Relaxed structures: C2/m ZnV2O6(001) on Cmcm InVO4(001)

3 cells of ZnV2O6(001) on 2 of InVO4(001), with [1-10] along [110]; the film is strained by +3.8% and −3.1% in the plane and +0.6% along its normal. The learned potential PET-MAD placed the film on the substrate, for up to three pairs of terminations. DFT then relaxed up to 6 Å on each side of the interface, with the rest of the substrate held and the rest of the film rigid, and the same atoms of each slab alone.

The interface (12 In, 120 O, 36 V and 12 Zn atoms), relaxed in r2SCAN+rVV10:
180
Lattice="-1.8725 4.7537 0 -8.346 -4.7537 0 0 0 57.6" pbc="T T F"
O -8.134 0.959 6.526
O -1.652 1.271 6.703
In -8.171 -4.292 6.961
V -5.916 -3.014 8.122
O -5.584 -1.381 8.158
V -2.454 1.816 8.169
O -2.261 3.628 8.194
O -4.029 1.294 8.274
O -7.527 -3.289 8.771
O -6.758 0.972 9.163
O -1.744 1.192 9.527
In -5.029 -0.009 9.723
In -0.038 0.014 10.06
O -3.343 -1.169 10.204
O -8.501 -1.135 10.27
O -6.041 -1.007 11.52
O -4.535 1.255 11.523
V -7.67 -1.688 11.59
V -4.485 3.012 11.578
O -2.833 3.674 11.614
O -7.726 -3.468 11.656
O -8.471 -1.19 12.955
O -3.362 -1.19 12.955
In -5.109 0 13.239
In 0 0 13.239
O -6.856 1.19 13.522
O -1.747 1.19 13.522
O -7.407 -3.7 14.894
V -5.767 -3.031 14.894
O -5.745 -1.26 14.894
O -4.17 1.054 14.894
V -2.53 1.723 14.894
O -2.509 3.494 14.894
O -6.856 1.19 16.265
O -1.747 1.19 16.265
In -5.109 0 16.549
In 0 0 16.549
O -8.471 -1.19 16.833
O -3.362 -1.19 16.833
O -7.71 -3.494 18.204
V -7.688 -1.723 18.204
O -6.048 -1.054 18.204
O -4.473 1.26 18.204
V -4.452 3.031 18.204
O -2.812 3.7 18.204
O -8.471 -1.19 19.576
O -3.362 -1.19 19.576
In -5.109 0 19.859
In 0 0 19.859
O -6.856 1.19 20.143
O -1.747 1.19 20.143
O -7.393 -3.681 21.472
V -5.77 -3.013 21.495
O -5.758 -1.245 21.517
V -2.511 1.7 21.527
O -2.446 3.468 21.49
O -4.168 1.025 21.572
O -1.691 1.12 22.847
O -6.889 1.221 22.886
In -10.11 0.01 23.153
In -5.228 -0.003 23.207
O -8.395 -1.206 23.472
O -3.537 -1.184 23.695
O -2.774 3.329 24.313
O -7.57 -3.443 24.677
V -4.302 2.966 24.772
V -7.803 -1.8 24.905
O -4.52 1.22 24.945
O -6.192 -0.926 25.006
O -8.981 -1.559 26.142
O -2.749 -0.992 26.334
In -4.825 -0.331 26.427
O -4.508 -2.264 27.312
O -2.722 2.393 27.387
O -7.278 -2.374 27.624
V -9.195 -2.42 27.835
V -4.337 2.491 27.815
O -4.601 0.756 28.183
O -0.867 0.739 28.281
V -5.816 -2.744 28.377
O -7.524 0.374 28.619
O -9.361 -1.517 29.222
O -2.512 -1.416 29.234
O -5.683 -1.673 29.705
Zn -0.729 -0.337 29.964
Zn -4.208 -0.287 30.085
Zn -7.342 -0.563 30.219
O -7.574 -3.86 30.746
O -2.605 0.822 30.722
O -5.809 0.866 30.8
O -2.616 3.315 31.671
O -4.087 -1.402 31.828
O -7.602 -1.421 31.867
V -2.569 1.714 32.146
V -7.519 -3.08 32.2
V -5.938 1.74 32.228
O -7.663 1.435 32.74
O -0.878 1.44 32.774
O -4.231 1.481 32.819
O -9.343 -0.041 33.488
O -5.937 -0.041 33.488
O -2.531 -0.041 33.488
V -7.636 -0.299 34.071
V -4.23 -0.299 34.071
V -0.823 -0.299 34.071
O -7.578 -1.93 34.48
O -4.172 -1.93 34.48
O -2.638 2.823 34.48
O -7.647 0.576 35.503
O -4.241 0.576 35.503
O -0.835 0.576 35.503
Zn -7.522 -2.971 36.163
Zn -5.989 1.783 36.163
Zn -2.583 1.783 36.163
O -9.27 -1.766 36.826
O -5.864 -1.766 36.826
O -4.331 2.987 36.826
O -7.466 -4.009 37.848
O -5.933 0.744 37.848
O -2.526 0.745 37.848
V -9.283 -0.887 38.256
V -5.877 -0.888 38.256
V -2.471 -0.887 38.256
O -7.575 -1.147 38.839
O -4.169 -1.147 38.839
O -2.635 3.607 38.839
O -5.844 -2.651 39.52
O -4.311 2.103 39.52
O -0.904 2.103 39.52
V -7.543 -2.909 40.104
V -6.009 1.845 40.104
V -2.603 1.845 40.104
O -9.358 0.214 40.513
O -5.951 0.214 40.513
O -2.545 0.214 40.513
O -7.554 -2.034 41.535
O -4.148 -2.034 41.535
O -2.615 2.72 41.535
Zn -9.302 -0.827 42.196
Zn -5.896 -0.827 42.196
Zn -2.49 -0.827 42.196
O -7.644 0.377 42.859
O -4.238 0.377 42.859
O -0.832 0.377 42.859
O -9.246 -1.865 43.88
O -5.84 -1.865 43.88
O -4.306 2.889 43.88
V -7.656 1.257 44.289
V -4.25 1.257 44.289
V -0.844 1.257 44.289
O -7.482 -3.756 44.871
O -5.949 0.997 44.871
O -2.542 0.997 44.871
O -7.624 -0.507 45.553
O -4.218 -0.507 45.553
O -2.684 4.247 45.553
V -9.323 -0.751 46.15
V -5.917 -0.751 46.15
V -2.511 -0.751 46.15
O -9.27 -2.369 46.588
O -5.864 -2.369 46.588
O -4.33 2.385 46.588
O -9.334 0.124 47.561
O -5.928 0.124 47.561
O -2.522 0.124 47.561
Zn -7.699 1.334 48.259
Zn -4.293 1.334 48.259
Zn -0.887 1.334 48.259
O -7.568 -2.331 49.026
O -4.162 -2.331 49.026
O -2.628 2.423 49.026
O -7.61 0.197 49.867
O -4.204 0.197 49.867
O -0.798 0.197 49.867
V -7.59 -1.352 50.384
V -4.183 -1.352 50.384
V -2.65 3.402 50.384
O -9.296 -1.585 51.069
O -5.89 -1.585 51.069
O -4.356 3.169 51.069

The strained slab of C2/m ZnV2O6(001) alone (72 O, 24 V and 12 Zn atoms), relaxed in r2SCAN+rVV10:
108
Lattice="-1.8725 4.7537 0 -8.346 -4.7537 0 0 0 38.4" pbc="T T F"
O -7.517 -2.206 7.317
O -4.111 -2.206 7.317
O -2.578 2.548 7.317
V -9.221 -2.451 7.994
V -5.814 -2.451 7.994
V -4.281 2.303 7.994
O -7.663 0.749 8.5
O -4.257 0.749 8.5
O -0.851 0.748 8.5
O -9.239 -1.487 9.362
O -5.833 -1.487 9.362
O -4.3 3.266 9.363
Zn -7.578 -0.377 10.119
Zn -4.172 -0.377 10.119
Zn -0.765 -0.377 10.119
O -7.474 -3.933 10.808
O -5.94 0.82 10.808
O -2.534 0.82 10.809
O -7.544 -1.434 11.785
O -4.137 -1.434 11.785
O -2.604 3.32 11.785
V -7.487 -3.051 12.222
V -5.954 1.703 12.222
V -2.548 1.703 12.222
O -7.655 1.453 12.814
O -4.249 1.453 12.814
O -0.843 1.453 12.814
O -9.336 -0.049 13.512
O -5.93 -0.05 13.512
O -2.524 -0.05 13.512
V -7.628 -0.307 14.095
V -4.222 -0.307 14.095
V -0.816 -0.307 14.095
O -7.571 -1.938 14.505
O -4.165 -1.938 14.505
O -2.631 2.815 14.505
O -7.64 0.568 15.527
O -4.234 0.568 15.527
O -0.828 0.568 15.527
Zn -7.515 -2.979 16.187
Zn -5.982 1.774 16.187
Zn -2.575 1.774 16.187
O -9.263 -1.775 16.851
O -5.857 -1.775 16.851
O -4.324 2.979 16.851
O -7.459 -4.018 17.872
O -5.925 0.736 17.872
O -2.519 0.736 17.872
V -9.276 -0.896 18.28
V -5.87 -0.896 18.28
V -2.463 -0.896 18.28
O -7.568 -1.155 18.863
O -4.162 -1.155 18.863
O -2.628 3.599 18.863
O -5.837 -2.659 19.545
O -4.303 2.095 19.545
O -0.897 2.095 19.545
V -7.535 -2.917 20.128
V -6.002 1.837 20.128
V -2.596 1.837 20.128
O -9.351 0.206 20.538
O -5.944 0.206 20.538
O -2.538 0.205 20.538
O -7.547 -2.042 21.56
O -4.141 -2.042 21.56
O -2.607 2.712 21.56
Zn -9.295 -0.835 22.22
Zn -5.888 -0.835 22.22
Zn -2.482 -0.835 22.22
O -7.637 0.369 22.883
O -4.231 0.369 22.883
O -0.824 0.369 22.883
O -9.239 -1.873 23.905
O -5.832 -1.873 23.905
O -4.299 2.88 23.905
V -7.649 1.248 24.313
V -4.243 1.248 24.313
V -0.837 1.248 24.313
O -7.475 -3.765 24.896
O -5.941 0.989 24.896
O -2.535 0.989 24.896
O -7.617 -0.515 25.577
O -4.21 -0.515 25.577
O -2.677 4.239 25.577
V -9.316 -0.759 26.174
V -5.91 -0.759 26.174
V -2.504 -0.759 26.174
O -9.263 -2.378 26.613
O -5.857 -2.378 26.613
O -4.323 2.376 26.613
O -9.327 0.116 27.586
O -5.921 0.116 27.586
O -2.515 0.116 27.586
Zn -7.692 1.326 28.283
Zn -4.286 1.326 28.283
Zn -0.88 1.326 28.283
O -7.561 -2.339 29.05
O -4.155 -2.339 29.05
O -2.621 2.414 29.05
O -7.603 0.189 29.891
O -4.197 0.189 29.891
O -0.791 0.189 29.891
V -7.582 -1.36 30.408
V -4.176 -1.36 30.408
V -2.643 3.394 30.408
O -9.289 -1.593 31.093
O -5.883 -1.593 31.093
O -4.349 3.161 31.093
